Relaxed structures from a DFT study of a regular Si atom (as a self-trapping site) near the interface of monoclinic HfO2(001) on amorphous SiO2

They can include metastable forms and reference structures, such as a clean host or a free molecule. Learned potentials proposed many of the starting structures, and made any amorphous part.

A periodic cell (Hf100O356Si78, charge -2), relaxed in HSE06:
534
Lattice="11.5873 11.5557 0 -11.3424 11.5557 0 0 0 26.6217" pbc="T T T"
O -0.962 1.831 0.108
O 0.53 4.083 0.056
O 2.872 8.649 0.104
O -3.523 8.827 0.107
O 7.942 8.835 0.107
O -8.007 11.322 0.088
O 3.459 11.323 0.104
O -0.84 13.385 0.115
O 0.658 15.635 0.062
O 3.002 20.199 0.097
O 1.168 6.741 0.21
O 1.299 18.291 0.205
O -5.172 15.707 0.309
O 6.286 15.714 0.313
O -1.826 5.302 0.529
O 0.589 9.309 0.542
O -8.559 13.851 0.51
O 2.907 13.852 0.529
O -1.698 16.853 0.527
O 0.713 20.865 0.514
O -3.878 11.806 0.628
O 7.581 11.813 0.622
Hf -5.77 11.405 0.689
Hf 5.689 11.409 0.694
O -6.011 7.013 0.781
O 5.435 7.017 0.784
Hf 3.523 6.786 0.982
Hf -1.47 9.018 0.99
Hf 3.665 18.342 0.97
Hf -1.343 20.572 0.98
Hf 0.789 2.233 1.226
Hf 0.908 13.787 1.24
Hf -3.706 4.493 1.263
Hf -3.577 16.042 1.258
Hf -2.215 12.346 1.426
Hf 9.247 12.349 1.413
Hf -6.605 14.75 1.395
Hf 4.858 14.757 1.406
Hf 0.129 5.593 1.597
Hf -9.052 10.101 1.56
Hf 2.407 10.106 1.578
Hf 0.256 17.145 1.595
O 3.611 4.891 1.748
Hf -4.64 7.991 1.693
Hf 6.816 7.99 1.682
O -10.143 11.871 1.775
O 1.313 11.869 1.788
O -3.024 14.24 1.818
O 8.441 14.246 1.809
O 3.735 16.456 1.757
O -5.606 9.731 1.887
O 5.851 9.732 1.882
O -0.843 7.352 2.008
O -0.713 18.911 2.003
O -1.325 10.691 2.41
O 10.128 10.69 2.396
O -5.864 13 2.358
O 5.595 13.006 2.362
O 0.908 3.78 2.534
O -3.71 6.17 2.48
O -3.598 17.724 2.462
O -8.172 8.359 2.571
O 3.284 8.367 2.575
O 1.038 15.335 2.552
O -0.641 1.74 2.735
O -2.846 8.676 2.723
O 8.617 8.669 2.717
O -0.523 13.308 2.743
O 1.695 6.289 2.806
O -7.598 10.963 2.777
O 3.865 10.975 2.788
O -5.035 15.571 2.825
O 6.43 15.579 2.829
O 1.809 17.835 2.814
O -7.786 14.41 3.226
O -1.013 16.678 3.23
O -1.112 5.133 3.26
O 1.285 9.764 3.336
O -3.186 12.117 3.296
O 8.272 12.119 3.284
O 3.693 14.429 3.252
O 1.375 21.294 3.269
O -5.56 7.593 3.507
O 5.903 7.595 3.5
Hf 2.621 4.618 3.69
Hf -1.965 6.985 3.733
Hf -11.126 11.555 3.659
Hf 0.333 11.57 3.684
Hf -4.19 13.849 3.702
Hf 7.267 13.85 3.697
Hf 2.748 16.186 3.708
Hf -1.849 18.53 3.721
Hf -6.618 9.356 3.758
Hf 4.837 9.355 3.753
Hf -7.365 12.609 4.034
Hf 4.09 12.617 4.048
Hf -2.788 10.298 4.13
Hf 8.666 10.3 4.103
Hf 1.895 19.493 4.143
Hf -0.614 3.339 4.161
Hf -5.137 5.695 4.202
Hf 1.769 7.931 4.167
Hf -0.484 14.915 4.172
Hf -5.021 17.246 4.182
O 4.322 5.412 4.446
O 6.652 10.05 4.446
O -9.399 12.336 4.396
O 2.056 12.394 4.395
O -2.619 3.048 4.496
O -4.807 10.049 4.459
O -2.486 14.602 4.512
O 4.45 16.97 4.468
O -0.235 7.622 4.553
O -0.113 19.118 4.563
O 10.547 10.551 5.044
O -5.472 12.88 5.04
O 5.987 12.884 5.036
O 1.308 3.628 5.073
O -3.225 5.932 5.138
O -0.91 10.568 5.07
O 1.434 15.208 5.107
O -3.122 17.497 5.117
O -7.816 8.262 5.16
O 3.649 8.27 5.155
O -0.306 1.452 5.331
O -7.083 10.729 5.348
O 4.378 10.737 5.348
O -0.196 13.041 5.337
O 2.062 6.061 5.38
O -2.511 8.393 5.368
O -4.735 15.344 5.384
O 6.727 15.345 5.386
O 2.195 17.643 5.407
O -2.387 19.948 5.369
O -3.185 11.301 5.936
O 8.283 11.296 5.918
O -7.742 13.585 5.89
O 3.721 13.58 5.937
O 1.488 20.528 5.923
O -0.965 4.285 5.982
O 5.951 6.587 6.046
O -0.843 15.941 5.962
O -5.497 6.583 6.063
O 1.39 8.858 6.061
Hf 1.603 1.724 6.281
Hf -5.183 10.965 6.315
Hf 6.288 10.978 6.294
Hf 1.706 13.317 6.294
Hf -2.983 4.058 6.368
Hf 3.919 6.364 6.356
Hf -0.618 8.578 6.408
Hf -2.864 15.608 6.367
Hf 4.06 17.931 6.381
Hf -0.492 20.18 6.351
Hf -1.448 11.99 6.743
Hf 10.025 11.967 6.723
Hf -6.024 14.31 6.724
Hf 5.444 14.329 6.731
Hf 0.772 5.025 6.764
Hf -3.735 7.348 6.83
Hf -8.351 9.664 6.757
Hf 3.126 9.695 6.766
Hf 0.898 16.635 6.799
Hf -3.652 18.906 6.802
O -9.329 11.443 7.05
O 2.063 11.428 6.971
O 4.329 4.529 7.088
O -0.301 6.71 7.105
O -4.765 9.121 7.086
O 6.709 9.132 7.079
O -2.394 13.8 7.15
O 9.071 13.775 7.119
O 4.464 16.096 7.12
O -0.034 18.419 7.233
O 1.648 3.312 7.665
O 3.984 7.944 7.746
O -0.572 10.288 7.668
O -5.139 12.605 7.68
O 6.323 12.613 7.653
O 1.781 14.927 7.715
O -0.473 21.822 7.652
O -2.891 5.635 7.805
O -7.461 7.967 7.765
O -2.779 17.208 7.77
O -6.687 10.534 7.933
O 4.811 10.547 7.91
O 0.216 12.881 7.936
O 0.086 1.25 7.951
O 2.403 5.918 7.992
O -2.122 8.201 8.002
O -4.341 15.177 7.995
O 7.138 15.183 7.987
O 2.568 17.492 8.034
O -2 19.748 8.036
O 8.934 11.634 8.515
O -2.521 11.657 8.526
O -7.069 14.004 8.513
O 2.138 20.858 8.515
O 4.476 14.048 8.581
O -0.189 16.278 8.61
O -0.239 4.679 8.665
O -4.79 7.057 8.688
O 6.669 7.059 8.667
O 2.309 9.521 8.69
Hf 3.316 4.221 8.948
Hf -5.795 8.828 8.942
Hf 5.66 8.829 8.928
Hf -10.358 11.105 8.91
Hf 1.098 11.161 8.877
Hf 8.007 13.43 8.9
Hf -3.476 13.436 8.957
Hf 3.445 15.785 8.977
Hf -1.129 18.068 9.077
Hf -1.098 6.483 9.15
O 0.448 7.798 9.303
Hf -2.068 9.825 9.344
Hf -6.66 12.182 9.319
Hf 4.814 12.169 9.286
Hf 0.126 2.814 9.364
Hf -4.341 5.224 9.441
Hf 2.429 7.571 9.371
Hf 9.37 9.836 9.369
Hf 0.26 14.467 9.386
O 2.799 12.061 9.531
Hf -4.258 16.758 9.454
Hf 2.61 19.117 9.472
O -4.076 9.586 9.689
O 7.374 9.556 9.725
O -8.645 11.847 9.68
O -1.881 2.449 9.841
O -6.273 16.521 9.778
O 5.216 16.501 9.835
O -1.728 14.014 9.864
O 0.635 18.665 9.924
O 1.974 3.237 10.226
O -0.174 10.18 10.224
O -0.095 21.677 10.211
O -4.811 12.435 10.332
O 6.707 12.412 10.262
O 2.131 14.771 10.309
O -2.512 5.372 10.436
O -7.04 7.76 10.386
O 4.424 7.821 10.364
O -2.379 16.95 10.396
O -6.337 10.246 10.508
O 5.111 10.249 10.505
O 0.57 12.58 10.541
O 7.429 14.865 10.534
O 0.476 0.964 10.557
O 2.818 5.692 10.553
O -4.036 14.869 10.562
O 2.951 17.175 10.628
O -1.846 7.982 10.661
O -1.668 19.488 10.734
O 0.109 6.17 11.032
O -7.096 13.289 11.027
O -2.472 10.961 11.104
O 8.957 10.954 11.145
O 4.439 13.138 11.104
O 2.221 20.388 11.121
O -0.119 15.443 11.242
O -0.25 3.515 11.35
O 2.079 8.394 11.308
O -4.749 6.144 11.513
Hf 0.026 8.277 11.534
Hf 2.424 12.784 11.501
O -4.63 17.718 11.453
Hf -2.256 3.639 11.606
Hf 4.68 6.045 11.555
Hf -4.382 10.47 11.592
Hf 7.028 10.475 11.594
Hf -9.02 12.868 11.599
Hf -2.187 15.159 11.596
Hf 4.841 17.509 11.605
Hf 0.23 19.808 11.711
Hf 1.288 4.769 11.755
Hf -0.703 11.528 11.847
Hf 10.754 11.532 11.85
Hf 6.241 13.773 11.796
Hf 3.841 9.352 11.881
Hf -7.606 9.497 11.914
O 2.806 10.981 12.02
Hf -5.365 13.734 11.981
Hf 1.641 16.154 12.011
O -3.883 8.763 12.343
O -8.419 11.184 12.323
Hf -3.025 7.042 12.365
O 7.495 8.786 12.378
O -6.353 15.549 12.435
Hf -2.955 18.603 12.362
O 5.142 15.454 12.458
O 1.571 18.396 12.556
O -0.453 9.827 12.685
O -0.338 21.389 12.726
O 2.48 3.062 12.787
O 9.739 13.127 12.849
O -1.698 13.24 12.783
O 2.662 14.464 12.831
O -4.053 12.137 12.893
O 7.276 12.227 12.897
O -7.48 7.679 12.976
O 4.327 7.675 12.992
O 7.767 14.624 13.05
O -1.992 4.993 13.065
O -5.968 10.345 13.086
O 5.329 10.567 13.056
O -3.753 14.587 13.074
O -2.047 16.513 13.074
O 3.25 5.495 13.188
O -0.959 7.238 13.225
O -10.636 12.201 13.168
O 0.805 12.316 13.174
O -0.869 18.617 13.159
O 3.399 16.909 13.263
Si 3.691 3.906 13.432
Si 4.104 14.754 13.521
O 0.646 5.131 13.567
O -6.417 12.953 13.563
Si -3.083 13.22 13.642
O 4.924 13.246 13.595
O 0.555 16.315 13.64
Si 2.829 18.403 13.566
Si 8.35 13.233 13.658
Si -0.789 5.731 13.899
Si -0.793 17.125 13.914
O 1.583 10.027 14.242
Si -6.221 11.492 14.224
Si 5.111 11.686 14.204
O 1.737 21.33 14.244
O -3.403 6.91 14.344
Si 3.795 6.862 14.449
O -3.265 18.516 14.356
Si -10.593 11.254 14.463
Si 0.766 11.42 14.505
O 2.288 7.587 14.734
O -7.361 15.164 14.95
O -0.751 11.082 15.035
O 3.791 11.307 14.999
O 2.405 18.901 15.047
O -7.449 10.894 15.086
O 10.841 11.012 15.095
O 4.012 15.116 15.052
O -3.131 13.187 15.267
O 8.274 13.203 15.281
Si 1.625 8.882 15.383
O -5.109 11.603 15.405
O 6.202 11.775 15.384
O -0.96 5.424 15.495
O -2.502 9.097 15.541
O -0.967 16.916 15.519
Si 1.726 20.298 15.508
O 8.965 9.132 15.566
Si -3.235 7.65 15.744
O -9.733 11.899 15.693
O 1.516 12.044 15.823
Si -3.109 19.234 15.765
O 0.093 8.698 15.867
O 0.178 20.158 15.928
Si -1.115 9.785 15.958
Si -0.969 21.313 16.011
Si -4.439 12.821 16.199
Si 6.964 12.907 16.233
Si -8.499 11.012 16.275
Si 2.831 11.194 16.277
O -4.685 7.843 16.416
O 6.789 7.873 16.433
O -5.396 14.128 16.382
O 6.087 14.266 16.444
Si -6.745 15.024 16.417
Si 4.711 15.135 16.488
O 2.488 9.629 16.571
O -9.018 9.509 16.662
O 4.908 16.7 16.811
O -2.427 6.865 16.942
O 4.854 4.955 16.972
Si -1.169 5.865 17.029
O -2.298 18.459 16.971
Si -1.099 17.387 17.051
O -7.911 14.345 17.304
O -1.218 10.295 17.479
O 10.27 10.279 17.522
O 3.625 14.525 17.503
O 0.28 18.078 17.547
O 0.153 6.621 17.581
O 4.583 7.62 17.648
O -7.912 11.724 17.591
O 3.497 11.877 17.574
O -6.878 7.691 17.673
O -4.092 12.288 17.692
O 7.283 12.295 17.693
Si -5.364 8.29 17.789
Si 6.061 8.282 17.79
O -5.137 9.869 17.917
O 6.241 9.877 17.899
Si 4.321 17.695 17.948
Si 4.206 6.064 17.952
O 2.612 5.939 18.077
O 2.742 17.543 18.137
O -1.404 4.68 18.163
O -1.347 16.227 18.204
Si -8.282 13.138 18.287
Si 3.186 13.251 18.372
O 1.493 1.59 18.655
Si 6.995 11.049 18.714
Si -4.402 11.061 18.72
O 1.62 13.295 18.724
Si 1.222 6.375 18.755
Si 1.309 17.899 18.766
Si -1.378 10.555 19.045
Si 10.043 10.561 19.076
O -4.789 7.649 19.18
O 6.636 7.684 19.199
O 8.441 10.646 19.344
O 5.073 17.208 19.291
O 4.887 5.704 19.374
O -2.969 10.65 19.378
O -0.588 11.907 19.427
O 10.808 11.925 19.462
Si -0.738 4.377 19.639
O 1.401 7.709 19.635
O -7.355 13.283 19.593
O 1.412 19.249 19.628
O 0.653 5.201 19.712
O 4.109 13.289 19.682
Si -0.658 15.921 19.669
O 0.758 16.709 19.71
Si 0.375 1.436 19.814
Si 0.49 13.02 19.849
O -0.406 2.833 19.925
O -0.673 9.36 19.893
O -5.475 11.408 19.877
O 5.947 11.38 19.895
O -0.365 14.373 19.987
O -0.618 20.934 19.954
Si -5.323 6.41 20.061
Si 6.108 6.452 20.097
O -4.099 5.41 20.321
O -3.999 17.01 20.332
O -9.66 10.106 20.438
Si 0.767 8.907 20.487
O 1.841 10.129 20.458
Si 0.834 20.457 20.499
Si -6.53 12.365 20.627
Si 4.939 12.35 20.688
O -1.678 4.826 20.884
O -1.576 16.417 20.91
O -10.18 12.54 21.179
O 1.284 12.554 21.207
Si -3.131 4.988 21.54
O -5.98 6.824 21.493
O 5.494 6.87 21.547
O -7.677 11.563 21.488
O -5.563 13.321 21.481
O 5.954 13.28 21.516
Si -3.038 16.567 21.547
Si -9.274 11.231 21.552
Si 2.192 11.247 21.589
O 3.791 11.573 21.564
O 0.575 8.477 22.045
O -6.126 15.791 22.012
O 5.356 15.756 22.003
O -3.611 15.146 22.139
O 0.683 20.022 22.056
O 7.88 15.134 22.157
Si -5.12 14.574 22.366
Si 6.374 14.555 22.384
Si 5.036 5.734 22.605
Si 5.169 17.261 22.578
O -3.158 6.175 22.669
O -3.057 17.737 22.691
O -9.732 10.601 22.997
O 1.714 10.612 23.023
O 3.543 5.86 23.138
O 3.678 17.392 23.118
Si 0.749 9.332 23.406
Si 0.884 20.889 23.405
O -5.444 5.841 23.858
O -0.694 9.809 23.929
O -5.297 14.023 23.887
O 6.182 14.024 23.91
O -5.339 17.399 23.894
O -0.55 21.377 23.941
Si -4.047 6.608 23.974
Si -3.942 18.166 23.997
O -4.324 8.17 24.24
O 7.126 8.174 24.253
O -1.195 12.248 24.341
O 10.259 12.255 24.335
O -0.226 2.981 24.423
O 1.714 4.665 24.364
O -0.09 14.53 24.429
O 1.838 16.233 24.368
O -3.178 10.411 24.5
O 8.293 10.406 24.491
Si 3.216 5.178 24.581
O 1.33 8.426 24.61
O -7.813 12.989 24.589
O 3.654 12.99 24.603
Si 3.346 16.735 24.572
O 1.469 19.974 24.599
O -0.742 5.5 24.764
Si -1.649 10.757 24.804
Si 9.818 10.762 24.801
O -0.624 17.045 24.764
Si -6.537 13.986 24.901
Si 4.931 13.988 24.912
O -7.197 15.447 24.93
O 4.27 15.448 24.928
Si 0.337 4.353 25.072
Si 0.464 15.907 25.077
Si -0.366 1.608 25.213
Si -0.238 13.159 25.222
O -3.296 6.029 25.288
Si -4.181 9.408 25.297
Si 7.282 9.417 25.298
O -3.181 17.588 25.306
O 3.435 6.212 25.739
O -5.511 10.193 25.716
O 5.955 10.207 25.715
O -10.208 12.624 25.669
O 1.261 12.623 25.686
O 3.575 17.775 25.722
Si -1.766 6.216 25.782
Si -1.644 17.767 25.782
O -1.312 7.723 26.013
Si -8.574 12.647 25.983
Si 2.895 12.65 25.999
O -1.19 19.274 26.006
Si 1.375 8.225 26.209
Si 1.505 19.773 26.198
O -1.481 10.749 26.417
O 9.98 10.756 26.415
O -6.127 13.385 26.367
O 5.335 13.391 26.379
